Relaxed point defects in Ba3Ta6Si4O26 (P-62m)

Each is one defect in a periodic cell, named by the atoms that it adds and removes. Nearby atoms may have rearranged, and its site needn't be the most stable one. Unless it was free, the lattice is the bulk crystal's, which may come from another functional.

Ta in place of one Si atom (Ba9O78Si11Ta19, charge +1), relaxed in r2SCAN:
117
Lattice="9.0338 0 -7.7379 -4.5169 7.8235 -7.7379 4.5169 7.8235 7.7379" pbc="T T T"
Ta 5.603 5.887 -13.489
Ta 2.379 7.812 -13.505
Ta 5.638 9.547 -13.498
O 5.777 5.579 -11.6
O 1.971 7.841 -11.618
O 5.75 10.074 -11.622
O 3.697 6.427 -9.864
O 6.116 7.827 -9.862
O 3.698 9.237 -9.817
Ta 5.577 5.956 -9.717
Ta 2.358 7.822 -9.735
Ta 5.578 9.683 -9.733
O 5.075 4.001 -9.402
O 7.538 5.459 -9.37
O 0.93 6.396 -9.424
O 0.93 9.249 -9.401
O 7.538 10.214 -9.422
O 5.074 11.621 -9.247
Ba 7.205 3.016 -7.802
Ba 2.698 4.73 -7.774
Ba -0.93 7.795 -7.775
Ba 8.042 7.899 -7.802
O 5.408 6.106 -7.744
O 2.461 7.803 -7.736
O 5.559 9.52 -7.742
Ba 2.691 10.899 -7.716
Ba 7.283 12.528 -7.715
O 9.683 3.704 -6.245
O 7.4 5.406 -6.242
O 5.475 1.436 -6.082
O 3.056 2.38 -6.091
O 5.06 4.016 -6.076
O 0.926 9.28 -6.09
O 9.982 9.255 -6.075
O -1.492 10.198 -6.075
O 7.54 10.183 -6.082
O 5.054 11.624 -6.088
O 0.533 11.847 -6.08
O 9.565 11.81 -6.089
O 3.025 13.281 -6.088
O 5.475 14.209 -6.09
O 0.626 3.851 -6.046
O -1.495 5.354 -6.046
O 0.868 6.439 -6.048
Ta 5.448 5.989 -5.76
Ta 2.297 7.851 -5.752
Ta 5.576 9.679 -5.767
O 3.697 9.201 -5.66
O 8.25 14.248 -5.659
O 8.254 1.391 -5.641
O 3.606 6.384 -5.601
O -2.817 7.754 -5.601
O 6.11 7.802 -5.642
Si 4.54 2.609 -5.47
Ta 9.033 5.214 -5.455
Si 9.023 10.409 -5.469
Si -0.014 10.451 -5.469
Si 4.518 13.039 -5.493
Si 0 5.215 -5.429
O 1.314 2.212 -3.862
O 4.521 2.6 -3.875
O 5.849 5.63 -3.884
O 10.986 7.767 -3.883
O 1.943 7.855 -3.862
O 5.805 10.018 -3.881
O 0.003 10.437 -3.874
O 9.025 10.43 -3.874
O 4.518 13.04 -3.895
O 1.259 13.433 -3.88
O 0.001 5.218 -3.831
O 9.037 5.214 -3.627
Si 4.521 2.605 -2.278
Si 0 10.435 -2.276
Si 9.031 10.429 -2.277
Si 4.518 13.04 -2.3
Si 0.001 5.217 -2.229
O 3.72 6.436 -2.124
O 6.15 7.826 -2.079
O 3.718 9.232 -2.125
Ta 1.087 1.852 -1.98
Si 9.035 5.215 -2.022
Ta 5.597 5.973 -1.995
Ta 2.37 7.839 -1.98
Ta 11.41 7.813 -1.995
Ta 5.595 9.694 -1.997
Ta 1.081 13.778 -1.996
O 3.031 2.394 -1.663
O 5.077 4.011 -1.686
O 9.971 9.245 -1.684
O 0.928 9.251 -1.662
O 7.546 10.215 -1.662
O 5.076 11.644 -1.689
O 0.557 11.828 -1.662
O 3.03 13.253 -1.689
O 0.54 3.8 -1.632
O 0.958 6.391 -1.63
O 7.528 5.443 -1.512
O 9.983 6.407 -1.51
Ba 2.821 4.732 -0.065
O 1.043 1.63 -0.006
O 5.468 6.069 -0.004
O 2.584 7.911 -0.005
Ba 8.093 7.866 0.023
O 11.559 7.878 -0.004
O 5.527 9.615 0.002
Ba 2.749 10.944 -0.037
O 1.045 13.876 0.002
O 0.984 6.532 1.497
Ta 5.596 5.977 1.972
Ta 2.463 7.932 1.977
Ta 5.651 9.731 1.986
O 3.703 6.454 2.097
O 6.121 7.843 2.078
O 3.727 9.329 2.137
O 6.136 7.811 5.613
O 3.714 9.208 5.615
O 3.703 6.407 5.658

Si in place of one Ta atom (Ba9O78Si13Ta17, charge -1), loosely relaxed in r2SCAN:
117
Lattice="9.0338 0 -7.7379 -4.5169 7.8235 -7.7379 4.5169 7.8235 7.7379" pbc="T T T"
Ta 5.634 5.942 -13.498
Ta 2.389 7.816 -13.464
Ta 5.632 9.692 -13.496
O 5.818 5.601 -11.609
O 2.036 7.815 -11.567
O 5.818 10.033 -11.608
O 3.715 6.414 -9.794
O 6.125 7.816 -9.837
O 3.715 9.217 -9.794
Ta 5.597 5.946 -9.721
Ta 5.597 9.686 -9.719
Ta 2.371 7.814 -9.624
O 5.074 3.995 -9.409
O 7.558 5.435 -9.41
O 0.928 6.386 -9.393
O 0.93 9.246 -9.397
O 7.557 10.199 -9.407
O 5.076 11.639 -9.407
O 5.546 6.049 -7.752
O 5.543 9.585 -7.751
Ba 7.23 3.111 -7.711
Ba 2.712 4.733 -7.724
Ba -0.886 7.812 -7.713
O 2.46 7.818 -7.661
Ba 8.083 7.817 -7.728
Ba 2.716 10.897 -7.717
Ba 7.228 12.523 -7.71
O 9.601 3.82 -6.062
O 0.618 3.878 -6.066
O 4.986 4.023 -6.078
O 7.497 5.411 -6.054
O -1.401 5.518 -6.089
O 9.93 6.397 -6.076
O 9.927 9.231 -6.075
O -1.402 10.112 -6.091
O 7.498 10.223 -6.056
O 4.988 11.611 -6.076
O 0.615 11.754 -6.069
O 9.602 11.812 -6.061
O 5.479 14.19 -6.052
O 5.478 1.443 -6.046
O 1.065 6.505 -6.026
O 1.06 9.128 -6.022
Ta 5.456 6.004 -5.772
Si 2.358 7.819 -5.844
Ta 5.457 9.632 -5.77
O 8.267 1.384 -5.651
O 3.64 6.553 -5.747
O -2.904 7.817 -5.66
O 6.133 7.818 -5.665
O 3.643 9.082 -5.74
O 8.268 14.249 -5.654
Si 4.5 2.6 -5.467
Si 8.992 5.213 -5.47
Si 0.102 5.312 -5.477
Si 0.099 10.322 -5.476
Si 8.992 10.418 -5.47
Si 4.503 13.034 -5.468
O 2.159 7.817 -4.056
O 1.252 2.196 -3.869
O 4.503 2.608 -3.868
O 0.026 5.242 -3.88
O 9.026 5.214 -3.869
O 5.718 5.64 -3.883
O 11.06 7.818 -3.876
O 5.718 9.993 -3.882
O 0.019 10.399 -3.88
O 9.023 10.418 -3.868
O 4.509 13.033 -3.869
O 1.251 13.436 -3.869
Si 4.513 2.599 -2.271
Si 0.009 5.224 -2.286
Si 9.025 5.211 -2.272
Si 0.007 10.411 -2.285
Si 9.023 10.422 -2.272
Si 4.513 13.035 -2.272
Ta 2.342 7.816 -2.201
O 3.697 6.418 -2.089
O 6.124 7.817 -2.057
O 3.697 9.214 -2.089
Ta 1.069 1.864 -1.98
Ta 5.581 5.949 -1.995
Ta 11.38 7.817 -2.009
Ta 5.58 9.685 -1.993
Ta 1.07 13.771 -1.981
O 3.026 2.379 -1.671
O 0.568 3.829 -1.675
O 5.067 3.998 -1.67
O 7.531 5.425 -1.676
O 0.945 6.421 -1.715
O 9.954 6.395 -1.663
O 0.945 9.214 -1.72
O 9.954 9.24 -1.664
O 7.531 10.208 -1.673
O 5.066 11.636 -1.672
O 0.566 11.806 -1.672
O 3.024 13.253 -1.674
O 1.045 1.792 0.004
Ba 2.723 4.718 -0.015
O 5.508 6.018 0.001
O 2.481 7.818 -0.015
Ba 8.112 7.816 0.018
O 11.498 7.82 0.021
O 5.507 9.615 0.002
Ba 2.728 10.917 -0.013
O 1.044 13.843 0.003
O 7.541 5.486 1.664
O 7.54 10.147 1.662
Ta 2.348 7.816 1.882
Ta 5.569 5.934 1.971
Ta 5.566 9.696 1.973
O 3.686 6.388 2.063
O 6.066 7.816 2.074
O 3.685 9.244 2.064
O 3.707 6.411 5.685
O 6.118 7.818 5.665
O 3.706 9.224 5.686
